Relaxed surfaces of Bi2SiO5 (Cmc21)

Miller indices refer to the conventional cell with roughly a = 15.2 Å, b = 5.5 Å, c = 5.3 Å. A slab's termination, or an adsorbate's site, needn't be the most stable one. Unless it was free, the lattice is the bulk crystal's, which may come from another functional.

A (110) slab (16 Bi, 40 O and 8 Si atoms), relaxed in r2SCAN with the first 28 atoms held:
64
Lattice="5.3403 8.0976 0 -5.3403 8.0976 0 0 0 24.2399" pbc="T T F"
Bi -0.021 1.965 8.884
Bi -0.021 10.062 8.884
Si -2.36 7.498 9.203
Si 2.98 7.498 9.203
O 1.449 3.541 9.512
O -2.252 9.076 9.499
O 3.088 9.076 9.499
O 1.449 11.639 9.512
O -1.221 3.592 9.653
O -1.221 11.689 9.653
O -2.252 6.471 10.438
O 3.088 6.471 10.438
Bi -0.021 5.319 10.593
Bi -0.021 13.417 10.593
Bi -2.691 10.876 11.142
Bi 2.65 10.876 11.142
O 0.418 1.627 11.297
O 0.418 9.724 11.297
O 1.449 4.506 12.082
O 1.449 12.604 12.082
O -1.221 4.557 12.223
O 0.418 7.119 12.236
O -1.221 12.654 12.223
O 0.418 15.217 12.236
Si 0.31 0.6 12.532
Si 0.31 8.697 12.532
Bi -2.691 6.133 12.851
Bi 2.65 6.133 12.851
Bi -3.049 9.395 5.899
Bi 2.292 9.396 5.899
O -4.619 7.944 6.317
O 0.721 7.946 6.318
O 1.135 2.73 6.79
O 1.135 10.829 6.789
O -1.658 10.348 7.144
O 3.682 10.346 7.145
O 0.531 5.319 7.214
O 0.531 13.415 7.216
Si 0.369 6.877 7.489
Si 0.369 14.974 7.489
Bi 2.496 4.159 7.689
Bi 2.496 12.257 7.69
O -1.182 7.155 8.067
O 4.158 7.156 8.067
O -3.895 7.269 8.67
O 1.445 7.267 8.671
O -1.225 8.929 13.063
O 4.116 8.93 13.064
O -3.851 9.039 13.667
O 1.489 9.041 13.667
Bi -0.176 3.939 14.047
Bi -0.176 12.037 14.046
Si -2.301 9.32 14.245
Si 3.039 9.319 14.245
O -2.139 10.878 14.519
O 3.201 10.877 14.523
O 1.008 5.852 14.593
O 1.008 13.951 14.593
O -1.539 5.366 14.945
O -1.538 13.462 14.946
O 3.392 8.25 15.417
O -1.947 8.252 15.417
Bi -0.384 6.798 15.841
Bi -0.383 14.895 15.841

A (110) slab with H2O added as an adsorbate (16 Bi, 2 H, 41 O and 8 Si atoms), relaxed in r2SCAN with the first 20 atoms held:
67
Lattice="5.3403 8.0976 0 -5.3403 8.0976 0 0 0 24.2399" pbc="T T F"
Bi -3.049 9.395 5.899
Bi 2.292 9.396 5.899
O -4.619 7.944 6.317
O 0.721 7.946 6.318
O 1.135 2.73 6.79
O 1.135 10.829 6.789
O -1.658 10.348 7.144
O 3.682 10.346 7.145
O 0.531 5.319 7.214
O 0.531 13.415 7.216
Si 0.369 6.877 7.489
Si 0.369 14.974 7.489
Bi 2.496 4.159 7.689
Bi 2.496 12.257 7.69
O -1.182 7.155 8.067
O 4.158 7.156 8.067
O -3.895 7.269 8.67
O 1.445 7.267 8.671
Bi -0.021 1.965 8.884
Bi -0.021 10.062 8.884
Si -2.345 7.485 9.25
Si 2.996 7.485 9.246
O 1.513 3.541 9.465
O 1.518 11.649 9.476
O -1.204 3.593 9.587
O -1.201 11.698 9.59
O -2.121 9.006 9.71
O 3.212 9.004 9.715
O -2.141 6.373 10.418
O 3.211 6.368 10.409
Bi -0.029 5.302 10.489
Bi -0.009 13.402 10.515
Bi -2.633 10.931 11.192
Bi 2.712 10.93 11.196
O 0.529 1.842 11.295
O 0.509 9.969 11.297
O 0.787 7.306 11.647
O -4.556 7.273 11.699
O 1.48 4.542 12.047
O 1.475 12.622 12.102
O -1.168 4.615 12.25
Si -4.87 8.712 12.339
Si 0.455 8.727 12.322
O -1.162 12.714 12.281
Bi 2.469 6.273 12.724
Bi -2.836 6.237 12.783
O -1.038 8.705 12.979
O 4.312 8.705 12.991
O -3.678 8.935 13.483
O 1.659 8.942 13.456
Bi -0.197 4.005 14.069
Si -2.153 9.219 14.097
Si 3.178 9.217 14.083
Bi -0.192 12.09 14.057
O 0.724 6.162 14.205
O -2.026 10.795 14.28
O 3.315 10.782 14.294
O 0.697 14.226 14.285
O -1.549 5.256 15.197
O 3.392 8.207 15.335
O -1.903 8.245 15.358
O -1.521 13.29 15.359
Bi -0.367 6.792 15.856
Bi -0.405 14.937 15.878
H 2.339 4.796 16.054
O 1.474 4.65 16.53
H 1.643 3.926 17.138

A (110) slab (16 Bi, 40 O and 8 Si atoms), relaxed in r2SCAN with the first 20 atoms held:
64
Lattice="5.3403 8.0976 0 -5.3403 8.0976 0 0 0 24.2399" pbc="T T F"
Bi -3.049 9.395 5.899
Bi 2.292 9.396 5.899
O -4.619 7.944 6.317
O 0.721 7.946 6.318
O 1.135 2.73 6.79
O 1.135 10.829 6.789
O -1.658 10.348 7.144
O 3.682 10.346 7.145
O 0.531 5.319 7.214
O 0.531 13.415 7.216
Si 0.369 6.877 7.489
Si 0.369 14.974 7.489
Bi 2.496 4.159 7.689
Bi 2.496 12.257 7.69
O -1.182 7.155 8.067
O 4.158 7.156 8.067
O -3.895 7.269 8.67
O 1.445 7.267 8.671
Bi -0.021 1.965 8.884
Bi -0.021 10.062 8.884
Si -2.338 7.481 9.215
Si 2.995 7.479 9.263
O 1.536 3.507 9.503
O 1.521 11.646 9.469
O -1.182 11.701 9.628
O -1.145 3.585 9.654
O -2.088 8.986 9.718
O 3.23 9.008 9.716
O -2.143 6.314 10.309
O 3.136 6.358 10.421
Bi 0.057 5.272 10.613
Bi -0.205 13.377 10.593
Bi 2.72 10.966 11.177
O 0.62 9.817 11.266
Bi -2.659 10.863 11.258
O 0.613 1.458 11.358
O 0.695 7.183 12.025
O 1.455 12.73 12.01
O 1.413 4.392 12.161
O -1.218 4.735 12.305
O -1.176 12.512 12.315
Si 0.527 8.73 12.448
Bi -2.647 6.265 12.579
Si 0.419 0.954 12.86
O -0.938 8.947 13.145
O 0.246 15.532 13.144
Bi 2.173 6.039 13.248
O -0.926 1.638 13.53
O 1.792 8.999 13.5
O -3.54 9.42 13.711
Bi 0.085 11.873 13.992
Si -2.01 9.335 14.356
O -3.099 5.335 14.547
Si 3.102 9.318 14.48
O 0.517 6.132 14.663
O -1.614 10.786 14.868
Bi -1.321 4.289 15.02
O -0.795 13.444 15.032
O 3.519 7.961 15.25
Bi 0.169 15.187 15.296
O -1.95 8.1 15.399
O 2.727 10.591 15.369
Bi -0.228 7.181 16.312
O -1.231 5.49 16.799

A (110) slab with NH3 added as an adsorbate (16 Bi, 3 H, 1 N, 40 O and 8 Si atoms), relaxed in r2SCAN with the first 20 atoms held:
68
Lattice="5.3403 8.0976 0 -5.3403 8.0976 0 0 0 24.2399" pbc="T T F"
Bi -3.049 9.395 5.899
Bi 2.292 9.396 5.899
O -4.619 7.944 6.317
O 0.721 7.946 6.318
O 1.135 2.73 6.79
O 1.135 10.829 6.789
O -1.658 10.348 7.144
O 3.682 10.346 7.145
O 0.531 5.319 7.214
O 0.531 13.415 7.216
Si 0.369 6.877 7.489
Si 0.369 14.974 7.489
Bi 2.496 4.159 7.689
Bi 2.496 12.257 7.69
O -1.182 7.155 8.067
O 4.158 7.156 8.067
O -3.895 7.269 8.67
O 1.445 7.267 8.671
Bi -0.021 1.965 8.884
Bi -0.021 10.062 8.884
Si -2.345 7.483 9.249
Si 2.997 7.484 9.247
O 1.516 3.542 9.467
O 1.515 11.647 9.475
O -1.202 3.597 9.585
O -1.199 11.695 9.601
O -2.121 9.002 9.717
O 3.214 9.004 9.712
O -2.135 6.363 10.409
O 3.203 6.37 10.414
Bi -0.027 5.308 10.484
Bi -0.008 13.399 10.535
Bi -2.634 10.934 11.192
Bi 2.71 10.93 11.194
O 0.523 1.848 11.288
O 0.525 9.95 11.295
O -4.549 7.28 11.689
O 0.764 7.287 11.687
O 1.475 4.539 12.056
O 1.486 12.624 12.096
O -1.163 4.609 12.25
Si -4.87 8.717 12.33
Si 0.459 8.728 12.341
O -1.165 12.711 12.308
Bi 2.469 6.268 12.74
Bi -2.839 6.243 12.793
O -1.022 8.734 13.022
O 4.316 8.702 12.989
O -3.678 8.948 13.469
O 1.672 8.928 13.464
Bi -0.203 4.003 14.04
Si -2.166 9.228 14.122
Si 3.19 9.207 14.091
Bi -0.211 12.074 14.099
O 0.768 6.117 14.261
O -2.051 10.805 14.326
O 3.323 10.772 14.305
O 0.723 14.222 14.257
O -1.565 5.261 15.151
O 3.414 8.193 15.337
O -1.945 8.234 15.367
O -1.444 13.287 15.433
Bi -0.38 6.767 15.871
Bi -0.34 14.956 15.864
H 2.2 4.807 16.421
H 1.154 3.711 17.045
N 1.356 4.705 17.003
H 1.619 4.964 17.948

A (110) slab with NH3 added as an adsorbate (16 Bi, 3 H, 1 N, 40 O and 8 Si atoms), relaxed in r2SCAN with the first 20 atoms held:
68
Lattice="5.3403 8.0976 0 -5.3403 8.0976 0 0 0 24.2399" pbc="T T F"
Bi -3.049 9.395 5.899
Bi 2.292 9.396 5.899
O -4.619 7.944 6.317
O 0.721 7.946 6.318
O 1.135 2.73 6.79
O 1.135 10.829 6.789
O -1.658 10.348 7.144
O 3.682 10.346 7.145
O 0.531 5.319 7.214
O 0.531 13.415 7.216
Si 0.369 6.877 7.489
Si 0.369 14.974 7.489
Bi 2.496 4.159 7.689
Bi 2.496 12.257 7.69
O -1.182 7.155 8.067
O 4.158 7.156 8.067
O -3.895 7.269 8.67
O 1.445 7.267 8.671
Bi -0.021 1.965 8.884
Bi -0.021 10.062 8.884
Si -2.345 7.506 9.23
Si 2.997 7.476 9.243
O 1.521 3.532 9.477
O 1.522 11.632 9.47
O -1.189 3.6 9.598
O -1.196 11.68 9.596
O -2.137 9.023 9.687
O 3.212 8.991 9.727
O 3.186 6.326 10.369
O -2.141 6.422 10.435
Bi 0.116 5.27 10.478
Bi -0.033 13.408 10.49
Bi -2.616 10.848 11.237
Bi 2.695 10.907 11.182
O 0.496 1.772 11.261
O 0.532 9.909 11.29
O 0.711 7.225 11.764
O -4.702 7.194 11.875
O 1.506 4.511 12.063
O 1.515 12.678 12.066
O -1.126 4.676 12.224
O -1.127 12.683 12.227
Si -4.865 8.714 12.401
Si 0.399 8.692 12.364
Bi -2.694 6.314 12.589
Bi 2.531 6.247 12.79
O -1.1 8.727 12.974
O 4.373 8.818 13.179
O -3.511 8.992 13.287
O 1.66 8.93 13.447
Bi -0.24 4.004 14.032
Bi -0.159 12.092 14
Si 3.119 9.31 14.136
O -1.831 10.868 14.196
Si -2.151 9.268 14.336
O 3.194 10.895 14.268
O 1.001 5.967 14.385
O -1.463 13.527 14.903
O -1.464 5.374 15.125
O -4.467 6.926 15.162
H -3.983 7.785 15.443
O -1.124 8.441 15.389
O 3.234 8.418 15.491
H 1.217 1.848 15.586
N -3.375 9.275 15.723
Bi -0.148 6.744 15.942
Bi 4.462 6.872 16.222
H -2.939 9.47 16.615

A (110) slab with NH3 added as an adsorbate (16 Bi, 3 H, 1 N, 40 O and 8 Si atoms), relaxed in r2SCAN with the first 20 atoms held:
68
Lattice="5.3403 8.0976 0 -5.3403 8.0976 0 0 0 24.2399" pbc="T T F"
Bi -3.049 9.395 5.899
Bi 2.292 9.396 5.899
O -4.619 7.944 6.317
O 0.721 7.946 6.318
O 1.135 2.73 6.79
O 1.135 10.829 6.789
O -1.658 10.348 7.144
O 3.682 10.346 7.145
O 0.531 5.319 7.214
O 0.531 13.415 7.216
Si 0.369 6.877 7.489
Si 0.369 14.974 7.489
Bi 2.496 4.159 7.689
Bi 2.496 12.257 7.69
O -1.182 7.155 8.067
O 4.158 7.156 8.067
O -3.895 7.269 8.67
O 1.445 7.267 8.671
Bi -0.021 1.965 8.884
Bi -0.021 10.062 8.884
Si -2.345 7.507 9.227
Si 2.997 7.478 9.243
O 1.523 3.527 9.479
O 1.52 11.635 9.469
O -1.187 3.6 9.593
O -1.196 11.681 9.598
O -2.139 9.022 9.689
O 3.21 8.994 9.723
O 3.184 6.331 10.37
O -2.139 6.419 10.427
Bi 0.125 5.272 10.47
Bi -0.033 13.416 10.489
Bi -2.61 10.849 11.241
Bi 2.694 10.906 11.181
O 0.483 1.766 11.293
O 0.527 9.903 11.284
O 0.676 7.216 11.779
O -4.696 7.188 11.907
O 1.503 4.506 12.067
O 1.518 12.685 12.067
O -1.125 4.674 12.202
O -1.128 12.686 12.212
Si -4.88 8.707 12.433
Si 0.376 8.692 12.364
Bi -2.669 6.323 12.578
Bi 2.524 6.246 12.804
O -1.121 8.743 12.977
O 4.348 8.776 13.199
O -3.543 8.993 13.344
O 1.64 8.922 13.447
Bi -0.244 3.989 14
Bi -0.135 12.113 13.979
Si 3.096 9.31 14.138
O -1.809 10.889 14.175
O 3.18 10.899 14.21
O 1.007 5.95 14.423
Si -2.179 9.3 14.353
O -1.396 13.61 14.826
O -1.499 5.36 15.056
O -1.222 8.395 15.387
O -4.495 7.115 15.463
O 3.185 8.473 15.525
H 1.3 2.101 15.63
H -4.063 8.037 15.672
N -3.366 9.455 15.767
Bi -0.216 6.713 15.936
Bi 4.347 6.89 16.289
H -2.879 9.648 16.634

A (110) slab (16 Bi, 40 O and 8 Si atoms), relaxed in r2SCAN with the first 20 atoms held:
64
Lattice="5.3403 8.0976 0 -5.3403 8.0976 0 0 0 24.2399" pbc="T T F"
Bi -3.049 9.395 5.899
Bi 2.292 9.396 5.899
O -4.619 7.944 6.317
O 0.721 7.946 6.318
O 1.135 2.73 6.79
O 1.135 10.829 6.789
O -1.658 10.348 7.144
O 3.682 10.346 7.145
O 0.531 5.319 7.214
O 0.531 13.415 7.216
Si 0.369 6.877 7.489
Si 0.369 14.974 7.489
Bi 2.496 4.159 7.689
Bi 2.496 12.257 7.69
O -1.182 7.155 8.067
O 4.158 7.156 8.067
O -3.895 7.269 8.67
O 1.445 7.267 8.671
Bi -0.021 1.965 8.884
Bi -0.021 10.062 8.884
Si -2.344 7.482 9.249
Si 2.997 7.482 9.249
O 1.515 3.544 9.471
O 1.515 11.643 9.471
O -1.202 3.596 9.588
O -1.202 11.693 9.59
O -2.126 9.003 9.713
O 3.214 9.003 9.714
O -2.132 6.366 10.411
O 3.207 6.367 10.413
Bi -0.02 5.309 10.5
Bi -0.018 13.406 10.502
Bi -2.633 10.928 11.191
Bi 2.709 10.928 11.191
O 0.514 1.845 11.295
O 0.518 9.941 11.292
O -4.562 7.272 11.692
O 0.775 7.271 11.695
O 1.474 4.527 12.084
O 1.474 12.625 12.085
O -1.16 4.615 12.262
Si -4.881 8.711 12.331
Si 0.46 8.712 12.332
O -1.161 12.712 12.264
Bi -2.857 6.242 12.784
Bi 2.482 6.242 12.782
O -1.032 8.696 12.995
O 4.308 8.687 12.995
O -3.682 8.933 13.469
O 1.658 8.935 13.469
Bi -0.206 4.002 14.053
Si -2.164 9.226 14.081
Si 3.178 9.225 14.081
Bi -0.208 12.099 14.058
O 3.309 10.798 14.246
O 0.752 6.133 14.3
O -2.035 10.799 14.251
O 0.751 14.231 14.299
O -1.561 5.251 15.21
O -1.555 13.347 15.221
O -1.932 8.257 15.356
O 3.408 8.258 15.358
Bi -0.43 6.822 15.86
Bi -0.427 14.923 15.86
